Relaxed structures from a DFT study of SiH3(NiPr2) adsorbed on bare monoclinic HfO2(-111)

They can include metastable forms and reference structures, such as a clean host or a free molecule. Learned potentials proposed many of the starting structures, and made any amorphous part.

A slab (C6H17Hf36NO72Si), relaxed in r2SCAN+rVV10 with the first 36 atoms held:
133
Lattice="11.8704 0 0 -4.9449 11.0328 0 0 0 30" pbc="T T F"
O 7.925 3.174 5
O 2.319 6.852 5
O -3.286 10.529 5
O 10.59 0.415 5.448
O 4.985 4.093 5.448
O -0.62 7.771 5.448
O 4.385 0.5 5.553
O -1.22 4.177 5.553
O 5.045 7.855 5.553
O 8.164 0.628 5.949
Hf 9.442 2.306 5.904
O 2.559 4.306 5.949
Hf 3.837 5.984 5.904
O -3.046 7.983 5.949
Hf -1.768 9.662 5.904
O 1.771 1.988 6.135
O 8.036 5.665 6.135
O 2.431 9.343 6.135
Hf 3.791 2.556 6.16
Hf -1.815 6.234 6.16
Hf 4.451 9.911 6.16
Hf 6.25 0.095 6.445
Hf 0.579 0.316 6.425
Hf 0.645 3.773 6.445
Hf 6.844 3.994 6.425
Hf 6.91 7.45 6.445
Hf 1.239 7.671 6.425
O 5.826 2.099 6.943
O 0.221 5.776 6.943
O 6.486 9.454 6.943
O -0.571 2.208 7.154
O 5.695 5.886 7.154
O 0.089 9.564 7.154
O 8.513 3.061 7.492
O 2.908 6.738 7.492
O -2.697 10.416 7.492
O 3.728 2.873 8.128
O -1.873 6.559 8.131
O 4.396 10.242 8.13
O 6.632 0.173 8.503
O 1.028 3.859 8.493
O 7.297 7.53 8.5
O 0.229 0.26 8.732
O 6.492 3.94 8.727
O 0.888 7.625 8.735
Hf 5.492 2.026 9.043
Hf -0.121 5.699 9.029
Hf 6.146 9.379 9.031
O -1.393 4.109 9.211
O 4.882 7.784 9.213
O 4.225 0.427 9.258
Hf -0.283 2.24 9.265
Hf 5.98 5.911 9.274
Hf 0.365 9.597 9.314
Hf 8.533 3.524 9.51
O 4.027 5.361 9.544
Hf 2.934 7.21 9.478
Hf -2.67 10.882 9.501
O 9.652 1.669 9.565
O -1.583 9.019 9.551
Hf 8.375 0.095 9.737
Hf 2.769 3.764 9.733
Hf -2.841 7.422 9.743
O 1.765 1.831 10.044
O 2.434 9.193 10.047
O 8.026 5.5 10.052
O 7.229 1.915 10.277
O 1.613 5.607 10.273
O -3.988 9.27 10.283
O 4.525 2.96 10.61
O -1.076 6.58 10.639
O 5.184 10.245 10.636
O -0.259 2.727 11.267
O 5.984 6.334 11.297
O 0.365 9.921 11.353
O 8.794 3.54 11.646
O 3.202 7.255 11.604
O -2.37 10.905 11.639
O 2.426 3.696 11.816
O -3.196 7.327 11.825
O 3.089 11.014 11.819
Hf 1.385 1.78 12.315
Hf 1.996 5.686 12.331
Hf 2.116 9.082 12.254
Hf -3.596 9.33 12.33
Hf 7.601 1.954 12.394
Hf 7.67 5.42 12.358
O 5.591 1.413 12.548
O 0.232 0.094 12.622
Hf 4.445 3.223 12.596
Hf -1.139 6.888 12.607
Hf 5.136 10.57 12.606
O 6.485 3.734 12.718
O 0.899 7.473 12.743
O 0.088 5.144 12.804
O 6.367 8.808 12.837
Hf -1.195 3.457 12.86
Hf 5.082 7.131 12.882
Hf -0.6 10.886 12.93
O 9.565 1.57 13.156
O 3.85 5.301 13.228
O -1.723 8.9 13.193
O 3.224 1.708 13.268
O -2.336 5.351 13.325
O 3.936 9.02 13.305
O 0.337 2.605 13.763
O 6.594 6.263 13.786
O 1.159 10.063 13.794
H 7.326 0.984 14.309
H 5.492 2.48 14.606
H -2.873 10.633 15.004
Si 6.489 0.003 15.238
H -0.725 9.229 15.182
H 4.198 3.539 15.286
N 4.641 0.21 15.374
C 4.89 2.712 15.487
H 3.097 1.576 15.658
H 2.315 9.912 15.85
C -0.978 10.004 15.907
C -2.501 10.138 15.909
C 4.13 1.479 15.998
H -2.955 9.146 15.965
H 5.618 3.08 16.21
H 6.765 0.995 16.357
H -2.868 10.722 16.754
H 0.61 9.414 17.28
C -0.479 9.47 17.255
H -0.861 8.454 17.382
C 4.127 1.537 17.527
H 3.863 2.554 17.827
H 5.112 1.309 17.933
H 3.392 0.873 17.975
H -0.812 10.055 18.108

A slab (C6H17Hf36NO72Si), relaxed in r2SCAN+rVV10 with the first 36 atoms held:
133
Lattice="11.8704 0 0 -4.9449 11.0328 0 0 0 30" pbc="T T F"
O 7.925 3.174 5
O 2.319 6.852 5
O -3.286 10.529 5
O 10.59 0.415 5.448
O 4.985 4.093 5.448
O -0.62 7.771 5.448
O 4.385 0.5 5.553
O -1.22 4.177 5.553
O 5.045 7.855 5.553
O 8.164 0.628 5.949
Hf 9.442 2.306 5.904
O 2.559 4.306 5.949
Hf 3.837 5.984 5.904
O -3.046 7.983 5.949
Hf -1.768 9.662 5.904
O 1.771 1.988 6.135
O 8.036 5.665 6.135
O 2.431 9.343 6.135
Hf 3.791 2.556 6.16
Hf -1.815 6.234 6.16
Hf 4.451 9.911 6.16
Hf 6.25 0.095 6.445
Hf 0.579 0.316 6.425
Hf 0.645 3.773 6.445
Hf 6.844 3.994 6.425
Hf 6.91 7.45 6.445
Hf 1.239 7.671 6.425
O 5.826 2.099 6.943
O 0.221 5.776 6.943
O 6.486 9.454 6.943
O -0.571 2.208 7.154
O 5.695 5.886 7.154
O 0.089 9.564 7.154
O 8.513 3.061 7.492
O 2.908 6.738 7.492
O -2.697 10.416 7.492
O 3.736 2.894 8.129
O -1.874 6.557 8.13
O 4.394 10.238 8.133
O 6.639 0.174 8.498
O 1.027 3.854 8.503
O 7.293 7.539 8.495
O 0.229 0.266 8.732
O 6.491 3.94 8.731
O 0.888 7.616 8.735
Hf 5.483 2.024 9.03
Hf -0.113 5.702 9.046
Hf 6.143 9.376 9.033
O 4.218 0.428 9.196
O -1.383 4.103 9.247
O 4.869 7.788 9.213
Hf -0.296 2.237 9.293
Hf 5.983 5.922 9.27
Hf 0.376 9.591 9.274
O 9.624 1.665 9.541
Hf 8.533 3.532 9.493
Hf 2.925 7.197 9.518
Hf -2.669 10.886 9.478
O 4.047 5.35 9.571
O -1.571 9.034 9.56
Hf 8.371 0.072 9.743
Hf 2.769 3.777 9.741
Hf -2.838 7.436 9.741
O 1.778 1.838 10.042
O 8.026 5.512 10.043
O 2.426 9.179 10.058
O 7.216 1.914 10.281
O 1.62 5.591 10.293
O -3.99 9.281 10.277
O 4.52 2.885 10.637
O -1.098 6.601 10.623
O 5.195 10.264 10.647
O -0.303 2.555 11.323
O 6.014 6.427 11.269
O 0.401 10.065 11.283
O 8.832 3.547 11.613
O -2.397 10.935 11.601
O 3.192 7.219 11.659
O 2.427 3.667 11.818
O -3.177 7.37 11.83
O 3.09 11.026 11.832
Hf 1.468 1.735 12.247
Hf 7.601 1.983 12.333
Hf 7.65 5.473 12.336
Hf 2.07 9.106 12.339
Hf -3.603 9.367 12.333
Hf 1.991 5.636 12.425
Hf 4.476 3.221 12.605
O 6.497 3.782 12.61
O 0 5.082 12.608
Hf -1.15 6.882 12.607
O 0.853 7.434 12.622
Hf 5.136 10.579 12.618
O 0.245 0.131 12.735
O 6.356 8.837 12.814
O 5.711 1.463 12.86
Hf -1.297 3.481 12.859
Hf 5.068 7.149 12.86
Hf -0.521 10.811 12.877
O 3.983 5.239 13.136
O 9.473 1.598 13.246
O -1.741 8.984 13.212
O 3.277 1.665 13.303
O -2.377 5.362 13.288
O 3.935 9.046 13.312
O 0.503 2.734 13.752
O 6.595 6.294 13.77
O 0.989 9.931 13.774
H 1.873 4.532 14.338
H 2.74 6.6 14.793
H -1.029 3.847 14.874
Si 0.568 3.963 15.012
H 1.555 7.916 15.08
H -1.258 7.771 15.354
C 2.198 7.179 15.557
N 0.275 5.579 15.745
H -1.774 5.345 15.751
H 0.961 3.047 16.115
H 2.965 7.711 16.128
C -1.39 7.335 16.349
C -1.031 5.85 16.374
H 2.929 4.67 16.503
C 1.403 6.237 16.455
H -2.435 7.473 16.638
H -0.778 7.927 17.034
C 2.35 5.287 17.194
H 0.954 6.874 17.221
H -0.967 4.207 17.793
C -1.163 5.281 17.789
H 3.059 5.867 17.788
H 1.805 4.621 17.863
H -2.17 5.446 18.179
H -0.462 5.757 18.48

A slab (C6H17Hf36NO72Si), relaxed in r2SCAN+rVV10 with the first 36 atoms held:
133
Lattice="11.8704 0 0 -4.9449 11.0328 0 0 0 30" pbc="T T F"
O 7.925 3.174 5
O 2.319 6.852 5
O -3.286 10.529 5
O 10.59 0.415 5.448
O 4.985 4.093 5.448
O -0.62 7.771 5.448
O 4.385 0.5 5.553
O -1.22 4.177 5.553
O 5.045 7.855 5.553
O 8.164 0.628 5.949
Hf 9.442 2.306 5.904
O 2.559 4.306 5.949
Hf 3.837 5.984 5.904
O -3.046 7.983 5.949
Hf -1.768 9.662 5.904
O 1.771 1.988 6.135
O 8.036 5.665 6.135
O 2.431 9.343 6.135
Hf 3.791 2.556 6.16
Hf -1.815 6.234 6.16
Hf 4.451 9.911 6.16
Hf 6.25 0.095 6.445
Hf 0.579 0.316 6.425
Hf 0.645 3.773 6.445
Hf 6.844 3.994 6.425
Hf 6.91 7.45 6.445
Hf 1.239 7.671 6.425
O 5.826 2.099 6.943
O 0.221 5.776 6.943
O 6.486 9.454 6.943
O -0.571 2.208 7.154
O 5.695 5.886 7.154
O 0.089 9.564 7.154
O 8.513 3.061 7.492
O 2.908 6.738 7.492
O -2.697 10.416 7.492
O 3.725 2.868 8.124
O -1.875 6.559 8.135
O 4.396 10.245 8.134
O 6.632 0.167 8.504
O 1.022 3.859 8.49
O 7.298 7.531 8.502
O 0.228 0.258 8.733
O 6.495 3.943 8.724
O 0.889 7.622 8.733
Hf 5.496 2.022 9.041
Hf -0.127 5.7 9.033
Hf 6.145 9.382 9.037
O -1.391 4.107 9.226
O 4.884 7.784 9.217
O 4.227 0.426 9.267
Hf -0.281 2.238 9.27
Hf 5.982 5.911 9.273
Hf 0.365 9.592 9.303
Hf 8.532 3.522 9.511
O 4.026 5.362 9.531
Hf 2.937 7.201 9.471
O -1.585 9.021 9.546
Hf -2.673 10.883 9.5
O 9.655 1.669 9.565
Hf 8.376 0.099 9.747
Hf 2.762 3.764 9.722
Hf -2.841 7.424 9.752
O 1.763 1.831 10.041
O 2.445 9.187 10.042
O 8.031 5.501 10.059
O 7.238 1.919 10.261
O 1.611 5.599 10.271
O -3.987 9.273 10.292
O 4.523 2.987 10.583
O -1.074 6.587 10.65
O 5.183 10.251 10.647
O -0.265 2.709 11.28
O 5.989 6.325 11.298
O 0.369 9.879 11.343
O 3.203 7.233 11.594
O -2.368 10.914 11.64
O 8.776 3.537 11.657
O 2.42 3.68 11.807
O -3.183 7.337 11.842
O 3.075 11.005 11.837
Hf 2.144 9.041 12.224
Hf 1.386 1.784 12.342
Hf 1.993 5.667 12.331
Hf -3.598 9.336 12.348
O 5.573 1.39 12.396
Hf 7.578 1.962 12.411
Hf 7.671 5.415 12.364
O 0.23 0.094 12.637
Hf 4.448 3.202 12.561
Hf -1.136 6.892 12.624
Hf 5.13 10.564 12.622
O 6.463 3.729 12.75
O 0.906 7.456 12.73
O 0.079 5.137 12.803
O 6.37 8.805 12.843
Hf -1.206 3.449 12.866
Hf 5.085 7.114 12.885
Hf -0.588 10.868 12.875
O 9.537 1.56 13.176
O 3.854 5.284 13.213
O 3.24 1.716 13.302
O -2.335 5.349 13.325
O -1.731 8.938 13.252
O 3.942 8.985 13.284
O 0.325 2.607 13.773
O 6.601 6.261 13.787
O 1.156 9.968 13.798
H 7.028 1.393 14.395
H 4.981 0.632 14.643
Si 6.435 0.029 15.05
H 2.891 10.584 15.332
H 3.105 0.152 15.609
H 4.467 2.297 15.842
C -1.612 10.895 16.638
H -1.498 9.811 16.68
N 0.912 11.004 16.672
C 4.521 2.076 16.91
H 2.468 0.146 17.244
C 4.592 0.569 17.151
H 2.613 9.987 17.219
H 5.399 2.576 17.322
H 3.628 2.498 17.377
H 0.723 8.47 17.64
C 1.731 10.385 17.728
H 4.594 0.432 18.235
H 7.724 1.169 18.265
C 1.02 9.205 18.389
C 7.172 0.367 18.757
H 0.124 9.518 18.931
H 1.682 8.718 19.108
H 6.349 0.815 19.32
H 2.89 10.917 19.479

A slab (C6H17Hf36NO72Si), relaxed in r2SCAN+rVV10 with the first 36 atoms held:
133
Lattice="11.8704 0 0 -4.9449 11.0328 0 0 0 30" pbc="T T F"
O 7.925 3.174 5
O 2.319 6.852 5
O -3.286 10.529 5
O 10.59 0.415 5.448
O 4.985 4.093 5.448
O -0.62 7.771 5.448
O 4.385 0.5 5.553
O -1.22 4.177 5.553
O 5.045 7.855 5.553
O 8.164 0.628 5.949
Hf 9.442 2.306 5.904
O 2.559 4.306 5.949
Hf 3.837 5.984 5.904
O -3.046 7.983 5.949
Hf -1.768 9.662 5.904
O 1.771 1.988 6.135
O 8.036 5.665 6.135
O 2.431 9.343 6.135
Hf 3.791 2.556 6.16
Hf -1.815 6.234 6.16
Hf 4.451 9.911 6.16
Hf 6.25 0.095 6.445
Hf 0.579 0.316 6.425
Hf 0.645 3.773 6.445
Hf 6.844 3.994 6.425
Hf 6.91 7.45 6.445
Hf 1.239 7.671 6.425
O 5.826 2.099 6.943
O 0.221 5.776 6.943
O 6.486 9.454 6.943
O -0.571 2.208 7.154
O 5.695 5.886 7.154
O 0.089 9.564 7.154
O 8.513 3.061 7.492
O 2.908 6.738 7.492
O -2.697 10.416 7.492
O 3.738 2.89 8.128
O -1.877 6.547 8.133
O 4.395 10.242 8.13
O 6.637 0.178 8.496
O 1.025 3.856 8.507
O 7.296 7.536 8.496
O 0.229 0.27 8.737
O 6.491 3.938 8.732
O 0.884 7.615 8.727
Hf 5.488 2.021 9.03
Hf -0.121 5.704 9.037
Hf 6.145 9.383 9.032
O 4.22 0.426 9.2
O 4.874 7.788 9.201
Hf -0.294 2.243 9.328
O -1.38 4.101 9.27
Hf 5.981 5.918 9.268
Hf 0.375 9.591 9.273
Hf 8.536 3.528 9.505
Hf 2.933 7.214 9.499
Hf -2.67 10.882 9.476
O 9.629 1.669 9.559
O 4.04 5.349 9.568
O -1.573 9.028 9.556
Hf 8.371 0.073 9.739
Hf 2.772 3.764 9.732
Hf -2.841 7.436 9.743
O 1.79 1.831 10.037
O 8.023 5.509 10.047
O 2.419 9.183 10.037
O 7.221 1.918 10.281
O 1.619 5.599 10.277
O -3.991 9.285 10.274
O 4.518 2.884 10.633
O -1.082 6.6 10.633
O 5.187 10.26 10.64
O 5.993 6.403 11.271
O 0.384 10.047 11.287
O -0.263 2.552 11.366
O 8.821 3.556 11.646
O 3.207 7.237 11.628
O -2.405 10.932 11.606
O 2.412 3.66 11.812
O -3.189 7.377 11.814
O 3.059 11.005 11.812
Hf 1.457 1.711 12.245
Hf 7.612 1.973 12.337
Hf 7.636 5.462 12.327
Hf 1.99 5.659 12.332
Hf 2.072 9.122 12.344
Hf -3.611 9.357 12.335
Hf 4.469 3.212 12.599
O 6.48 3.775 12.618
Hf -1.146 6.916 12.61
O 0.875 7.45 12.636
Hf 5.122 10.581 12.614
O 0.245 0.109 12.748
O 5.704 1.455 12.845
O 0.058 5.12 12.767
O 6.35 8.814 12.802
Hf -1.304 3.555 12.946
Hf 5.061 7.154 12.862
Hf -0.519 10.813 12.882
O 9.48 1.523 13.165
O 3.888 5.236 13.17
O -2.375 5.409 13.232
O -1.746 8.968 13.223
O 3.278 1.664 13.296
O 3.926 9.038 13.326
O 6.568 6.275 13.769
O 0.99 9.936 13.78
O 0.526 2.668 13.855
H 10.27 3.506 14.784
H 2.111 6.664 14.823
H -1.444 5.819 15.271
H -0.022 6.923 15.279
H 2.942 4.347 15.417
Si 0.743 2.865 15.493
H 2.062 2.217 15.737
H 3.647 6.619 15.717
C 2.578 6.403 15.78
C -0.722 6.349 15.895
N 0.971 4.485 16.055
H -0.291 2.122 16.236
C 2.377 4.934 16.151
H -1.272 7.065 16.511
H 2.147 7.083 16.517
C 0.015 5.338 16.788
H -1.654 3.966 16.959
C 2.988 4.651 17.524
H 0.612 5.916 17.501
C -0.994 4.544 17.608
H 4.035 4.96 17.554
H 2.934 3.586 17.748
H -1.61 5.229 18.194
H -0.49 3.861 18.292
H 2.459 5.194 18.311

A slab (C6H17Hf36NO72Si), relaxed in r2SCAN+rVV10 with the first 36 atoms held:
133
Lattice="11.8704 0 0 -4.9449 11.0328 0 0 0 30" pbc="T T F"
O 7.925 3.174 5
O 2.319 6.852 5
O -3.286 10.529 5
O 10.59 0.415 5.448
O 4.985 4.093 5.448
O -0.62 7.771 5.448
O 4.385 0.5 5.553
O -1.22 4.177 5.553
O 5.045 7.855 5.553
O 8.164 0.628 5.949
Hf 9.442 2.306 5.904
O 2.559 4.306 5.949
Hf 3.837 5.984 5.904
O -3.046 7.983 5.949
Hf -1.768 9.662 5.904
O 1.771 1.988 6.135
O 8.036 5.665 6.135
O 2.431 9.343 6.135
Hf 3.791 2.556 6.16
Hf -1.815 6.234 6.16
Hf 4.451 9.911 6.16
Hf 6.25 0.095 6.445
Hf 0.579 0.316 6.425
Hf 0.645 3.773 6.445
Hf 6.844 3.994 6.425
Hf 6.91 7.45 6.445
Hf 1.239 7.671 6.425
O 5.826 2.099 6.943
O 0.221 5.776 6.943
O 6.486 9.454 6.943
O -0.571 2.208 7.154
O 5.695 5.886 7.154
O 0.089 9.564 7.154
O 8.513 3.061 7.492
O 2.908 6.738 7.492
O -2.697 10.416 7.492
O 3.738 2.905 8.129
O -1.871 6.579 8.135
O 4.404 10.274 8.12
O 6.64 0.189 8.496
O 1.034 3.858 8.5
O 7.303 7.532 8.495
O 0.223 0.275 8.733
O 6.495 3.95 8.728
O 0.888 7.623 8.735
Hf 5.482 2.022 9.027
Hf -0.121 5.712 9.026
Hf 6.163 9.376 9.038
O 4.87 7.783 9.143
O 4.213 0.431 9.174
O -1.392 4.107 9.184
Hf -0.29 2.248 9.295
Hf 5.982 5.931 9.269
Hf 0.374 9.609 9.285
Hf 8.537 3.553 9.487
Hf 2.939 7.23 9.498
Hf -2.681 10.867 9.483
O 9.656 1.676 9.626
O 4.048 5.353 9.6
O -1.552 9.025 9.577
Hf 8.373 0.072 9.729
Hf 2.771 3.772 9.734
Hf -2.849 7.461 9.769
O 1.775 1.833 10.049
O 2.414 9.201 10.042
O 8.024 5.525 10.052
O 7.226 1.941 10.273
O 1.621 5.601 10.277
O -3.973 9.285 10.259
O 4.51 2.874 10.634
O -1.087 6.552 10.645
O 5.1 10.148 10.616
O -0.19 2.828 11.307
O 6.033 6.507 11.263
O 0.425 10.132 11.295
O 8.872 3.605 11.615
O 3.246 7.258 11.609
O -2.317 10.954 11.583
O 8.04 0.028 11.833
O 2.433 3.671 11.831
O -3.169 7.401 11.86
O 0.135 0.206 12.166
Hf 1.528 1.686 12.223
Hf 7.605 2.024 12.307
Hf 7.681 5.528 12.327
Hf 2.026 5.681 12.322
Hf 2.083 9.157 12.345
Hf -3.557 9.448 12.449
O 6.496 3.84 12.512
Hf 4.492 3.259 12.592
Hf -1.103 6.917 12.601
O 0.914 7.456 12.614
Hf 5.144 10.611 12.562
Hf -1.255 3.525 12.814
O 5.738 1.517 12.904
O 0.141 5.103 12.921
Hf 5.091 7.216 12.859
O 6.392 8.916 12.91
Hf -0.529 10.819 12.916
O 9.527 1.641 13.14
O -1.555 8.891 13.104
O 3.89 5.296 13.21
O 3.312 1.728 13.294
O -2.323 5.37 13.304
O 3.94 9.053 13.31
O 6.591 6.302 13.766
O 1.028 9.971 13.79
O 0.317 2.408 13.858
H -3.184 10.631 13.957
H 8.217 3.47 14.768
H 11.085 0.298 14.906
Si -0.185 1.635 15.222
H 9.04 1.165 15.405
H -0.95 5.214 15.429
H 7.026 2.458 15.624
C 7.984 2.977 15.718
H 0.591 4.428 15.805
N 10.433 2.577 15.963
H 0.998 1.449 16.087
C 9.081 1.991 16.116
C -0.349 4.788 16.233
H 7.849 3.78 16.446
C -1.103 3.659 16.924
H -0.109 5.58 16.946
H 9.811 4.065 17.267
H 7.823 0.927 17.502
C 8.802 1.412 17.5
H 9.55 0.666 17.771
H 0.698 2.909 17.885
C -0.324 3.182 18.153
H 8.788 2.186 18.27
H -0.793 2.32 18.623
H -0.268 3.986 18.89

A slab (C6H17Hf36NO72Si), relaxed in r2SCAN+rVV10 with the first 36 atoms held:
133
Lattice="11.8704 0 0 -4.9449 11.0328 0 0 0 30" pbc="T T F"
O 7.925 3.174 5
O 2.319 6.852 5
O -3.286 10.529 5
O 10.59 0.415 5.448
O 4.985 4.093 5.448
O -0.62 7.771 5.448
O 4.385 0.5 5.553
O -1.22 4.177 5.553
O 5.045 7.855 5.553
O 8.164 0.628 5.949
Hf 9.442 2.306 5.904
O 2.559 4.306 5.949
Hf 3.837 5.984 5.904
O -3.046 7.983 5.949
Hf -1.768 9.662 5.904
O 1.771 1.988 6.135
O 8.036 5.665 6.135
O 2.431 9.343 6.135
Hf 3.791 2.556 6.16
Hf -1.815 6.234 6.16
Hf 4.451 9.911 6.16
Hf 6.25 0.095 6.445
Hf 0.579 0.316 6.425
Hf 0.645 3.773 6.445
Hf 6.844 3.994 6.425
Hf 6.91 7.45 6.445
Hf 1.239 7.671 6.425
O 5.826 2.099 6.943
O 0.221 5.776 6.943
O 6.486 9.454 6.943
O -0.571 2.208 7.154
O 5.695 5.886 7.154
O 0.089 9.564 7.154
O 8.513 3.061 7.492
O 2.908 6.738 7.492
O -2.697 10.416 7.492
O 3.731 2.901 8.134
O -1.863 6.587 8.119
O 4.402 10.267 8.134
O 6.643 0.187 8.499
O 1.035 3.845 8.5
O 7.298 7.546 8.493
O 0.237 0.277 8.728
O 6.487 3.941 8.732
O 0.881 7.628 8.737
Hf 5.481 2.031 9.027
Hf -0.097 5.699 9.036
Hf 6.139 9.38 9.03
O 4.213 0.427 9.168
O -1.391 4.099 9.168
O 4.872 7.793 9.175
Hf -0.299 2.248 9.27
Hf 5.975 5.936 9.283
Hf 0.389 9.601 9.294
Hf 8.533 3.548 9.484
Hf 2.918 7.215 9.509
Hf -2.656 10.884 9.474
O 9.646 1.676 9.592
O 4.052 5.351 9.575
O -1.549 9.024 9.624
Hf -2.842 7.423 9.72
Hf 8.369 0.076 9.756
Hf 2.765 3.803 9.761
O 8.01 5.521 10.031
O 2.437 9.203 10.05
O 1.768 1.835 10.061
O 7.223 1.925 10.288
O 1.626 5.604 10.259
O -3.979 9.294 10.266
O 4.505 2.869 10.643
O -1.17 6.461 10.612
O 5.194 10.25 10.648
O -0.228 2.76 11.31
O 6.015 6.469 11.287
O 0.471 10.203 11.278
O 8.876 3.579 11.588
O 3.284 7.252 11.589
O -2.356 10.964 11.611
O -3.176 7.379 11.815
O 8.069 0.021 11.863
O 2.418 3.704 11.857
Hf 1.528 1.75 12.205
O 0.78 7.534 12.181
Hf 7.625 2.013 12.331
Hf 7.647 5.514 12.342
Hf -3.588 9.371 12.306
Hf 2.102 9.093 12.37
Hf 2.045 5.771 12.453
O 0.261 0.176 12.612
Hf 4.497 3.244 12.6
O 6.521 3.801 12.556
Hf -1.13 6.935 12.551
Hf 5.167 10.6 12.613
Hf -1.264 3.554 12.798
O 5.747 1.489 12.95
O 0.111 5.199 12.935
Hf 5.03 7.159 12.907
O 6.399 8.868 12.858
Hf -0.476 10.83 12.881
O 4.043 5.202 13.103
O 9.514 1.703 13.243
O -1.707 8.956 13.165
O 3.268 1.7 13.322
O -2.344 5.358 13.281
O 3.992 9.087 13.305
O 0.387 2.609 13.836
O 6.605 6.309 13.784
O 0.98 9.874 13.79
H 2.454 6.952 13.947
H -2.636 10.804 14.852
H 6.573 10.521 15.182
H 10.396 0.853 15.415
Si 0.704 2.887 15.43
H 1.876 3.793 15.516
H -1.165 10.553 15.831
C 10.947 0.055 15.924
H -0.544 3.55 15.911
C -2.237 10.778 15.869
H 3.048 1.833 16.011
N 1.046 1.521 16.39
H -2.715 9.943 16.387
H 5.273 10.416 16.383
C 2.446 1.09 16.543
C 0.019 0.641 16.978
H -4.393 10.837 17.436
H 10.515 2.167 17.683
C 2.896 1.082 18.001
H 3.948 0.797 18.073
C 11.104 1.341 18.084
H 2.773 2.072 18.443
H 2.321 0.368 18.594
H 10.418 0.643 18.568
H -0.088 1.743 18.838

The free adsorbate (C6H17NSi), relaxed in r2SCAN+rVV10:
25
C6H17NSi
Si 2.042 -0.187 -0.82
H 2.894 0.31 0.301
H 2.455 0.579 -2.024
H 2.361 -1.62 -1.035
C -1.854 -1.297 -0.526
C -0.355 -1.391 -0.272
C -0.072 -2.004 1.103
N 0.347 -0.114 -0.519
C -0.307 1.144 -0.139
C -0.375 1.375 1.373
C 0.379 2.326 -0.816
H -2.362 -0.694 0.23
H -2.065 -0.872 -1.508
H -2.287 -2.298 -0.488
H 0.044 -2.091 -1.014
H -0.503 -1.412 1.91
H 1.003 -2.081 1.279
H -0.493 -3.011 1.163
H -1.333 1.114 -0.522
H 0.627 1.339 1.809
H -0.988 0.625 1.87
H -0.808 2.355 1.59
H -0.166 3.244 -0.595
H 1.4 2.463 -0.449
H 0.417 2.196 -1.898
